Relaxed crystal structures

Ni4Pd5 (Immm), relaxed in r2SCAN:
{"group": "Immm", "cell": {"a": 2.711, "b": 8.082, "c": 10.902}, "sites": [["Ni", "8l", 0, 0.3265, 0.3345], ["Pd", "2a", 0, 0, 0], ["Pd", "4g", 0, 0.331, 0], ["Pd", "4i", 0, 0, 0.3164]]}

HfNiPd2 (P63/mmc), relaxed in r2SCAN:
{"group": "P6_3/mmc", "cell": {"a": 5.524, "c": 13.436}, "sites": [["Hf", "2b", 0, 0, 0.25], ["Hf", "4f", "1/3", "2/3", 0.0984], ["Ni", "6h", 0.5099, 0.0198, 0.25], ["Pd", "12k", 0.8319, 0.6638, 0.085]]}

ZrNiPd2 (P63/mmc), relaxed in r2SCAN:
{"group": "P6_3/mmc", "cell": {"a": 5.554, "c": 13.492}, "sites": [["Zr", "2b", 0, 0, 0.25], ["Zr", "4f", "1/3", "2/3", 0.0993], ["Ni", "6h", 0.5117, 0.0234, 0.25], ["Pd", "12k", 0.8318, 0.6636, 0.0846]]}

Zr2Ni3Pd6Sn (P63/mmc), relaxed in r2SCAN:
{"group": "P6_3/mmc", "cell": {"a": 5.555, "c": 13.448}, "sites": [["Sn", "2b", 0, 0, 0.25], ["Zr", "4f", "1/3", "2/3", 0.0923], ["Ni", "6h", 0.509, 0.018, 0.25], ["Pd", "12k", 0.8315, 0.663, 0.0853]]}

Zr2Ni3Pd3 (P3m1), relaxed in r2SCAN:
{"group": "P3m1", "cell": {"a": 5.503, "c": 8.855}, "sites": [["Zr", "1a", 0, 0, 0.98], ["Zr", "1b", "1/3", "2/3", 0.2584], ["Zr", "1a", 0, 0, 0.5139], ["Zr", "1c", "2/3", "1/3", 0.7332], ["Pd", "3d", 0.499, 0.501, 0.9899], ["Pd", "3d", 0.8295, 0.1705, 0.2558], ["Ni", "3d", 0.495, 0.505, 0.5041], ["Ni", "3d", 0.1809, 0.8191, 0.7396]]}

Hf2Ni2Pd3Pt (Cm), relaxed in r2SCAN:
{"group": "Cm", "cell": {"a": 9.518, "b": 5.542, "c": 9.004, "beta": 89.8}, "sites": [["Hf", "2a", 0, 0, 0.984], ["Hf", "2a", 0.3311, 0, 0.2531], ["Hf", "2a", -0.0044, 0, 0.5032], ["Hf", "2a", 0.6725, 0, 0.7379], ["Pd", "2a", 0.501, 0, 0.9873], ["Pd", "4b", 0.7537, 0.7502, 0.9928], ["Pd", "2a", 0.8283, 0, 0.252], ["Pd", "4b", 0.585, 0.247, 0.2475], ["Pt", "2a", 0.4961, 0, 0.5022], ["Ni", "4b", 0.7503, 0.751, 0.498], ["Pt", "2a", 0.1743, 0, 0.7377], ["Ni", "4b", 0.9126, 0.2596, 0.7415]]}

ZrNiPd2 (R3m), relaxed in r2SCAN:
{"group": "R3m", "cell": {"a": 5.548, "c": 20.306}, "sites": [["Zr", "3a", 0, 0, 0.005], ["Zr", "3a", 0, 0, 0.2085], ["Zr", "3a", 0, 0, 0.7769], ["Pd", "9b", 0.498, 0.502, -0.0009], ["Pd", "9b", 0.4959, 0.5041, 0.2185], ["Ni", "9b", 0.1766, 0.8234, 0.1079]]}

ZrNiPd2 (P63/mmc), relaxed in r2SCAN:
{"group": "P6_3/mmc", "cell": {"a": 5.553, "c": 27.026}, "sites": [["Zr", "2a", 0, 0, 0], ["Zr", "4f", "1/3", "2/3", 0.0787], ["Zr", "4e", 0, 0, 0.1721], ["Zr", "2d", "1/3", "2/3", 0.75], ["Ni", "6g", 0.5, 0, 0], ["Ni", "6h", 0.1765, 0.353, 0.25], ["Pd", "12k", 0.8289, 0.6578, 0.0819], ["Pd", "12k", 0.4982, 0.9964, 0.168]]}

Zr3Ni5Pd4 (P-3m1), relaxed in r2SCAN:
{"group": "P-3m1", "cell": {"a": 5.482, "c": 19.832}, "sites": [["Zr", "1a", 0, 0, 0], ["Zr", "2d", "1/3", "2/3", 0.1086], ["Zr", "2c", 0, 0, 0.2024], ["Zr", "2d", "1/3", "2/3", 0.3175], ["Zr", "2d", "2/3", "1/3", 0.4453], ["Ni", "3e", 0.5, 0, 0], ["Ni", "6i", 0.8164, 0.1836, 0.1028], ["Ni", "6i", 0.513, 0.487, 0.2094], ["Pd", "6i", 0.8325, 0.1675, 0.3202], ["Pd", "6i", 0.1641, 0.8359, 0.4387]]}

Zr3Ni5Pd4 (C2/m), relaxed in r2SCAN:
{"group": "C2/m", "cell": {"a": 9.361, "b": 5.481, "c": 7.441, "beta": 115.77}, "sites": [["Zr", "2a", 0, 0, 0], ["Zr", "4i", 0.7879, 0, 0.3485], ["Ni", "2b", 0, 0.5, 0], ["Pd", "4e", 0.25, 0.25, 0], ["Pd", "4i", 0.2917, 0, 0.342], ["Ni", "8j", 0.026, 0.2633, 0.326]]}

Zr3Ni5Pt4 (P-3m1), relaxed in r2SCAN:
{"group": "P-3m1", "cell": {"a": 5.538, "c": 19.729}, "sites": [["Zr", "1a", 0, 0, 0], ["Zr", "2d", "1/3", "2/3", 0.1088], ["Zr", "2c", 0, 0, 0.2006], ["Zr", "2d", "1/3", "2/3", 0.3182], ["Zr", "2d", "2/3", "1/3", 0.4445], ["Ni", "3e", 0.5, 0, 0], ["Ni", "6i", 0.8145, 0.1855, 0.1021], ["Ni", "6i", 0.5156, 0.4844, 0.2081], ["Pt", "6i", 0.833, 0.167, 0.3179], ["Pt", "6i", 0.1642, 0.8358, 0.4383]]}

Zr3Ni5Pt4 (C2/m), relaxed in r2SCAN:
{"group": "C2/m", "cell": {"a": 9.394, "b": 5.531, "c": 7.461, "beta": 116.01}, "sites": [["Zr", "2a", 0, 0, 0], ["Zr", "4i", 0.7859, 0, 0.3477], ["Ni", "2b", 0, 0.5, 0], ["Pt", "4e", 0.25, 0.25, 0], ["Pt", "4i", 0.2916, 0, 0.3422], ["Ni", "8j", 0.026, 0.2649, 0.3287]]}

Zr3Ni5Pd4 (Amm2), relaxed in r2SCAN:
{"group": "Amm2", "cell": {"a": 13.336, "b": 5.502, "c": 9.367}, "sites": [["Zr", "2a", 0, 0, 0.3333], ["Pd", "2a", 0, 0, 0.8334], ["Pd", "4d", 0, 0.2546, 0.5766], ["Zr", "4c", 0.1747, 0, 0.6589], ["Pd", "4c", 0.1735, 0, 0.1587], ["Ni", "8f", 0.17, 0.26, 0.4172], ["Zr", "4c", 0.3353, 0, 0.3414], ["Pd", "4c", 0.336, 0, 0.8416], ["Ni", "8f", 0.3361, 0.26, 0.5778], ["Zr", "2b", 0.5, 0, 0.6589], ["Pd", "2b", 0.5, 0, 0.1595], ["Ni", "4e", 0.5, 0.2605, 0.422]]}
